Relaxed surfaces of SnW3Ta4 (Im-3m)

Miller indices refer to the conventional cell with roughly a = 6.5 Å. A slab's termination, or an adsorbate's site, needn't be the most stable one. Unless it was free, the lattice is the bulk crystal's, which may come from another functional.

A (110) slab (3 Sn, 12 Ta and 9 W atoms), relaxed in r2SCAN+rVV10 with the first 8 atoms held:
24
Lattice="5.6351 0 0 -1.8784 5.3128 0 0 0 26.4026" pbc="T T F"
Sn 0 0 12.051
Ta 2.818 0 12.051
Ta -0.939 2.656 12.051
W 1.878 2.656 12.051
Ta 0.939 1.328 14.352
W 3.757 1.328 14.352
W 0 3.985 14.352
Ta 2.818 3.985 14.352
Sn 1.878 2.656 6.909
W 0 0 7.537
Ta 2.818 0 7.618
Ta -0.939 2.656 7.618
Ta 0.961 1.36 9.7
Ta 2.795 3.953 9.7
W 3.768 1.32 9.789
W -0.011 3.992 9.789
W 0 0 16.658
Ta 2.818 0 16.666
Ta -0.939 2.656 16.666
Sn 1.878 2.656 16.718
W 3.716 1.357 18.816
W 0.041 3.956 18.816
Ta 0.863 1.22 18.967
Ta 2.894 4.093 18.967

A (211) slab (4 Sn, 16 Ta and 12 W atoms), relaxed in r2SCAN+rVV10:
32
Lattice="5.6351 0 0 0 9.202 0 0 0 25.5256" pbc="T T F"
W 5.585 2.311 7.715
Ta 2.596 2.386 7.759
Sn 3.69 8.934 8.295
Ta 0.92 4.564 8.783
Ta 0.869 0.081 8.892
W 3.676 4.563 8.952
W 1.931 6.938 10.017
Ta 4.765 6.963 10.047
Ta 4.617 2.249 10.145
W 1.793 2.353 10.219
W 0.034 0.016 11.448
Ta 2.853 9.19 11.352
Ta 2.777 4.624 11.453
Sn 5.571 4.598 11.458
Ta 0.986 6.919 12.673
W 3.802 6.908 12.712
W 3.711 2.307 12.814
Ta 0.893 2.318 12.852
Ta 4.736 0.022 14.072
W 1.844 4.617 14.078
Sn 1.943 9.199 14.067
Ta 4.661 4.589 14.173
W 0.085 6.954 15.307
Ta 2.897 6.85 15.381
W 5.582 2.337 15.508
Ta 2.748 2.362 15.478
Ta 1.01 4.682 16.633
W 3.837 9.164 16.573
Ta 0.959 9.165 16.743
Sn 3.823 4.333 17.231
W 1.929 6.912 17.81
Ta 4.918 6.987 17.766

A (321) slab (6 Sn, 24 Ta and 18 W atoms), relaxed in r2SCAN+rVV10 with the first 16 atoms held:
48
Lattice="5.6351 0 0 -1.8784 14.0564 0 0 0 24.4646" pbc="T T F"
W 1.878 5.522 10.928
Ta 4.696 5.522 10.928
Ta 0.939 12.55 10.928
W 3.757 12.55 10.928
Sn 0 3.012 11.798
Ta 2.818 3.012 11.798
Ta -0.939 10.04 11.798
W 1.878 10.04 11.798
Ta 0.939 0.502 12.667
W 3.757 0.502 12.667
W 0 7.53 12.667
Ta 2.818 7.53 12.667
Ta 0.939 5.02 13.537
W 3.757 5.02 13.537
Sn 0 12.048 13.537
Ta 2.818 12.048 13.537
Ta -0.793 8.544 7.502
W -0.14 1.447 7.669
Ta 2.583 1.55 7.702
W 1.973 8.486 7.726
Sn 1.799 12.9 7.858
Ta 2.701 5.927 8.359
W -0.119 6.117 8.448
Ta -1.019 13.101 8.464
Ta 0.942 3.558 9.116
W 3.714 3.53 9.21
W 0.023 10.53 9.178
Ta 2.879 10.593 9.175
Ta 4.618 0.95 10.045
Sn 3.757 8.025 10.031
W 1.814 1.026 10.106
Ta 0.949 8.026 10.068
W 1.887 2.5 14.296
W 3.796 9.588 14.345
Ta 4.712 2.47 14.432
Ta 0.968 9.458 14.395
Ta 4.519 7.038 15.236
Ta 2.879 0.028 15.317
W -1.81 14.052 15.265
Sn 1.607 6.864 15.909
Ta 2.871 4.346 15.967
W 0.028 4.402 16.049
W 1.906 11.514 15.99
Ta -0.953 11.515 16.161
Ta 1.237 1.983 16.734
W -0.06 9.12 16.805
Ta 2.958 9.232 16.809
Sn 4.11 1.973 17.347

A (310) slab (5 Sn, 20 Ta and 15 W atoms), relaxed in r2SCAN+rVV10 with the first 16 atoms held:
40
Lattice="6.5068 0 0 -3.2534 10.2882 0 0 0 24.1594" pbc="T T F"
Sn 0 4.115 10.536
W 3.253 4.115 10.536
Ta -1.627 9.259 10.536
Ta 1.627 9.259 10.536
Ta 1.627 2.058 11.565
Ta 4.88 2.058 11.565
W 0 7.202 11.565
W 3.253 7.202 11.565
W 0 0 12.594
Sn 3.253 0 12.594
Ta -1.627 5.144 12.594
Ta 1.627 5.144 12.594
W 0 3.086 13.623
W 3.253 3.086 13.623
Ta -1.627 8.231 13.623
Ta 1.627 8.231 13.623
W 3.253 5.125 7.621
Ta 1.754 0.149 7.728
Ta 4.753 0.149 7.728
W 0 5.121 7.774
Sn 3.253 8.14 7.957
Ta 1.719 3.158 8.447
Ta 4.787 3.158 8.447
W 0 8.358 8.538
W 0 1.066 9.509
Ta -1.653 6.216 9.488
Ta 1.653 6.216 9.488
W 3.253 1.069 9.607
Ta 1.603 1.036 14.651
Ta 4.904 1.036 14.651
W 0 6.179 14.704
Sn 3.253 6.113 14.785
W 0 9.259 15.554
Ta 1.601 3.945 15.658
Ta 4.906 3.945 15.658
W 3.253 9.204 15.657
W 3.253 2.009 16.509
Ta -1.461 7.445 16.595
Ta 1.461 7.445 16.595
Sn 0 1.796 16.995
